Computed properties of Ca2SeF2 (P-3m1)

Ca2SeF2 was modelled from Ca2SF2 (P-3m1; itself a constructed crystal) by replacing S by Se.

How was it computed?
Structure relaxed by HSE06 in our DFT code. Also run on that structure: RPA@r2SCAN (VASP). Relaxed separately: r2SCAN (our DFT code).

Computing times, on virtual CPUs of a shared AMD EPYC server
Method | k-points | One run
HSE06 (our DFT code) | 8×8×4 | 56 s on 2 CPUs
r2SCAN (our DFT code) | 8×8×4 | 18 s on 1 CPU
TASK (VASP) | 8×8×4 | not given
r2SCAN (our DFT code, second run) | 8×8×4 | 27 s on 1 CPU
DSH (VASP) | 4×4×2 | not given
RPA@r2SCAN (VASP) | n/a | not given
HSE06+BSE (VASP) | 9×9×5 | not given
One run is the wall time to compute the 5-atom cell from scratch, at fixed geometry with those k-points, plus any analysis of its bands, orbitals and charges, which differs between methods. One run of DSH (VASP) leaves out the run for its permittivity. The time of a method with +BSE in its name includes its semilocal bands and screening, but not the run whose gap it borrows. The RPA's time for a cell covers about twenty starts of its program, on the primitive cell and several k-meshes, which count as one run.

The RPA's numerical error is about 5 meV per atom in a crystal with a clear gap and 15 in one without, or at times three times that, so it doesn't resolve smaller differences.

What does the calculation predict?
Property | HSE06 | r2SCAN | RPA@r2SCAN
Band gap (eV) | 3.84 | 3.21 | n/a
Formation energy (eV/atom) | −3.270 | −3.414 | −3.360
Volume per atom (Å³) | 18.63 | 18.43 | n/a
Bulk modulus (GPa) | 62 | 65 | n/a
Harmonic-mean electron mass (m_e) | 0.536 | 0.587 | n/a
Shear modulus (GPa) | 36 | 38 | n/a

In HSE06 the gap is nearly direct. TASK in the program VASP disagrees on the harmonic-mean electron mass, giving 0.823 m_e. The hybrid DSH in the program VASP disagrees on the band gap, giving 5.06 eV. Excitons were added by the Bethe-Salpeter equation (HSE06+BSE, in VASP), on PBEsol bands moved rigidly to the gap of HSE06. The equation's k-mesh and limited bands can put its refractive index 5% off, or 10% near the absorption edge. HSE06's gap is often 1 to 3 eV too narrow in a wide-gap crystal, and about 1 eV in a thin film, which puts the excitons too low by as much, and an index up to 15% too high. In HSE06+BSE, the mean refractive index at 589 nm is 2.08. The cohesive energies that follow leave out zero-point motion and spin-orbit coupling. Auxiliary-field quantum Monte Carlo (AFQMC, in our DFT code with VASP) gives a cohesive energy of 4.97 ± 0.11 eV/atom at the HSE06 geometry, while PBEsol gives 5.13, r2SCAN gives 5.10, Hartree-Fock gives 3.76 and the RPA on Hartree-Fock's orbitals gives 4.79.

What is known of its stability?
At 0 K, PBEsol in the program VASP finds no imaginary vibration at the zone centre.

Where are the atoms?
The crystal is trigonal (P-3m1). Its primitive cell in extended XYZ format, in Å:
5
Lattice="4.0164 0 0 -2.0082 3.4783 0 0 0 6.6686" pbc="T T T"
F 0 2.319 4.098
F 2.008 1.159 2.57
Se 0 0 0
Ca 0 2.319 1.778
Ca 2.008 1.159 4.891

Ca has 4 F at 2.32 to 2.45 and 3 Se at 2.92 Å.